Relaxed surfaces of Ta5GeB2 (I4/mcm)

Miller indices refer to the conventional cell with roughly a = 6.3 Å, c = 11.6 Å. A slab's termination, or an adsorbate's site, needn't be the most stable one. Unless it was free, the lattice is the bulk crystal's, which may come from another functional.

A (102) slab (20 B, 10 Ge and 50 Ta atoms), relaxed in r2SCAN:
80
Lattice="6.2475 0 0 0 17.0594 0 0 0 24.4251" pbc="T T F"
B 5.503 2.718 7.643
B 0.745 11.247 7.643
Ta 4.97 0.415 7.668
Ta 1.278 8.945 7.668
Ta 4.378 4.7 7.844
Ge 0.021 6.582 7.78
Ta 1.87 13.229 7.844
Ge 6.227 15.111 7.78
Ta 3.049 2.291 7.887
Ta 3.199 10.821 7.887
Ta 4.2 8.303 8.244
Ta 2.047 16.833 8.244
B 0.602 1.762 8.42
B 5.645 10.292 8.42
Ta 0.893 4.101 8.54
Ta 5.354 12.631 8.54
B 3.777 0.588 9.624
Ta 2.11 6.711 9.598
B 2.47 9.117 9.624
Ta 4.137 15.24 9.598
Ta 5.117 2.602 9.921
Ta 1.13 11.131 9.921
Ge 3.063 4.283 10.088
Ta 0.05 8.516 10.063
Ge 3.185 12.812 10.088
Ta 6.197 17.046 10.063
Ta 5.219 5.874 10.301
Ta 1.029 14.403 10.301
Ta 2.002 1.868 10.522
Ta 4.245 10.397 10.522
B 3.907 7.988 10.564
B 2.34 16.518 10.564
B 0.761 6.789 11.697
B 5.487 15.318 11.697
Ta 1.009 4.396 11.769
Ta 5.239 12.926 11.769
Ta 4.113 0.329 11.96
Ta 2.135 8.858 11.96
Ge 6.216 1.977 12.213
Ta 3.124 6.242 12.213
Ge 0.032 10.507 12.213
Ta 3.124 14.771 12.213
Ta 4.113 3.625 12.465
Ta 2.135 12.155 12.465
B 5.487 5.695 12.728
Ta 5.239 8.087 12.656
B 0.761 14.225 12.728
Ta 1.009 16.617 12.656
Ta 2.002 2.086 13.903
B 2.34 4.496 13.861
Ta 4.245 10.616 13.903
B 3.907 13.025 13.861
Ta 1.029 6.61 14.124
Ta 5.219 15.14 14.124
Ge 3.185 8.201 14.337
Ge 3.063 16.73 14.337
Ta 6.197 3.967 14.363
Ta 0.05 12.497 14.363
Ta 5.117 1.352 14.504
Ta 1.13 9.882 14.504
B 3.777 3.366 14.801
Ta 4.137 5.773 14.827
B 2.47 11.896 14.801
Ta 2.11 14.302 14.827
Ta 5.354 8.383 15.885
Ta 0.893 16.912 15.885
B 0.602 2.191 16.005
B 5.645 10.721 16.005
Ta 2.047 4.18 16.181
Ta 4.2 12.71 16.181
Ta 3.049 1.662 16.538
Ta 3.199 10.192 16.538
Ge 6.227 5.902 16.646
Ta 1.87 7.784 16.581
Ge 0.021 14.431 16.646
Ta 4.378 16.313 16.581
B 5.503 1.236 16.782
Ta 4.97 3.538 16.757
B 0.745 9.766 16.782
Ta 1.278 12.068 16.757

A (102) slab with H added as an adsorbate (20 B, 10 Ge, 1 H and 50 Ta atoms), relaxed in r2SCAN with the first 42 atoms held:
81
Lattice="6.2475 0 0 0 17.0594 0 0 0 24.4251" pbc="T T F"
Ta 4.97 0.415 6.418
B 5.503 2.718 6.393
Ta 1.278 8.945 6.418
B 0.745 11.247 6.393
Ge 0.021 6.582 6.53
Ge 6.227 15.111 6.53
Ta 3.049 2.291 6.637
Ta 4.378 4.7 6.594
Ta 3.199 10.821 6.637
Ta 1.87 13.229 6.594
Ta 4.2 8.303 6.994
Ta 2.047 16.833 6.994
B 0.602 1.762 7.17
B 5.645 10.292 7.17
Ta 0.893 4.101 7.29
Ta 5.354 12.631 7.29
Ta 2.11 6.711 8.348
Ta 4.137 15.24 8.348
B 3.777 0.588 8.374
B 2.47 9.117 8.374
Ta 5.117 2.602 8.671
Ta 1.13 11.131 8.671
Ge 3.063 4.283 8.838
Ta 0.05 8.516 8.813
Ge 3.185 12.812 8.838
Ta 6.197 17.046 8.813
Ta 5.219 5.874 9.051
Ta 1.029 14.403 9.051
Ta 2.002 1.868 9.272
B 3.907 7.988 9.314
Ta 4.245 10.397 9.272
B 2.34 16.518 9.314
B 0.761 6.789 10.447
B 5.487 15.318 10.447
Ta 1.009 4.396 10.519
Ta 5.239 12.926 10.519
Ta 4.113 0.329 10.71
Ta 2.135 8.858 10.71
Ge 6.216 1.977 10.963
Ta 3.124 6.242 10.963
Ge 0.032 10.507 10.963
Ta 3.124 14.771 10.963
Ta 4.115 3.625 11.218
Ta 2.135 12.153 11.214
Ta 5.239 8.086 11.406
Ta 1.008 16.616 11.41
B 5.489 5.693 11.479
B 0.762 14.223 11.478
Ta 2.004 2.091 12.647
B 2.343 4.497 12.609
B 3.908 13.024 12.607
Ta 4.243 10.616 12.652
Ta 1.031 6.61 12.873
Ta 5.221 15.138 12.869
Ta 6.2 3.967 13.117
Ge 3.184 8.202 13.086
Ta 0.047 12.495 13.11
Ge 3.063 16.727 13.091
Ta 5.117 1.351 13.255
Ta 1.126 9.878 13.254
B 3.778 3.373 13.56
Ta 4.141 5.78 13.574
B 2.465 11.887 13.551
Ta 2.114 14.292 13.575
Ta 5.35 8.387 14.633
Ta 0.882 16.888 14.66
B 0.595 2.192 14.784
B 5.641 10.721 14.753
Ta 2.057 4.204 14.929
Ta 4.193 12.71 14.929
Ta 3.043 1.642 15.252
Ta 1.865 7.787 15.33
Ta 3.193 10.196 15.291
Ge 6.223 5.908 15.387
Ge 0.01 14.428 15.372
Ta 4.351 16.276 15.356
B 5.479 1.223 15.539
Ta 4.963 3.545 15.513
B 0.738 9.771 15.535
Ta 1.27 12.065 15.505
H 2.534 16.968 16.085

A (102) slab with H added as an adsorbate (20 B, 10 Ge, 1 H and 50 Ta atoms), relaxed in r2SCAN with the first 42 atoms held:
81
Lattice="6.2475 0 0 0 17.0594 0 0 0 24.4251" pbc="T T F"
Ta 4.97 0.415 6.418
B 5.503 2.718 6.393
Ta 1.278 8.945 6.418
B 0.745 11.247 6.393
Ge 0.021 6.582 6.53
Ge 6.227 15.111 6.53
Ta 3.049 2.291 6.637
Ta 4.378 4.7 6.594
Ta 3.199 10.821 6.637
Ta 1.87 13.229 6.594
Ta 4.2 8.303 6.994
Ta 2.047 16.833 6.994
B 0.602 1.762 7.17
B 5.645 10.292 7.17
Ta 0.893 4.101 7.29
Ta 5.354 12.631 7.29
Ta 2.11 6.711 8.348
Ta 4.137 15.24 8.348
B 3.777 0.588 8.374
B 2.47 9.117 8.374
Ta 5.117 2.602 8.671
Ta 1.13 11.131 8.671
Ge 3.063 4.283 8.838
Ta 0.05 8.516 8.813
Ge 3.185 12.812 8.838
Ta 6.197 17.046 8.813
Ta 5.219 5.874 9.051
Ta 1.029 14.403 9.051
Ta 2.002 1.868 9.272
B 3.907 7.988 9.314
Ta 4.245 10.397 9.272
B 2.34 16.518 9.314
B 0.761 6.789 10.447
B 5.487 15.318 10.447
Ta 1.009 4.396 10.519
Ta 5.239 12.926 10.519
Ta 4.113 0.329 10.71
Ta 2.135 8.858 10.71
Ge 6.216 1.977 10.963
Ta 3.124 6.242 10.963
Ge 0.032 10.507 10.963
Ta 3.124 14.771 10.963
Ta 4.111 3.625 11.221
Ta 2.135 12.154 11.215
Ta 5.241 8.086 11.407
Ta 1.012 16.617 11.409
B 5.489 5.695 11.476
B 0.762 14.224 11.478
B 2.337 4.503 12.609
B 3.909 13.025 12.609
Ta 2 2.09 12.656
Ta 4.247 10.616 12.651
Ta 1.032 6.606 12.878
Ta 5.216 15.141 12.873
Ta 6.197 3.965 13.109
Ge 3.185 8.203 13.086
Ta 0.052 12.497 13.112
Ge 3.06 16.735 13.096
Ta 5.115 1.35 13.254
Ta 1.131 9.882 13.252
B 2.472 11.894 13.55
B 3.776 3.371 13.561
Ta 4.143 5.783 13.575
Ta 2.116 14.299 13.576
Ta 5.356 8.386 14.631
Ta 0.887 16.904 14.636
B 0.588 2.194 14.786
B 5.648 10.721 14.755
Ta 2.031 4.218 14.921
Ta 4.201 12.709 14.932
Ta 3.043 1.655 15.275
Ta 1.872 7.784 15.331
Ta 3.199 10.191 15.287
Ta 4.35 16.279 15.334
Ge 6.217 5.911 15.395
Ge 0.024 14.431 15.389
B 5.471 1.211 15.536
Ta 4.999 3.534 15.518
B 0.746 9.768 15.532
Ta 1.282 12.069 15.505
H 3.179 3.308 16.408
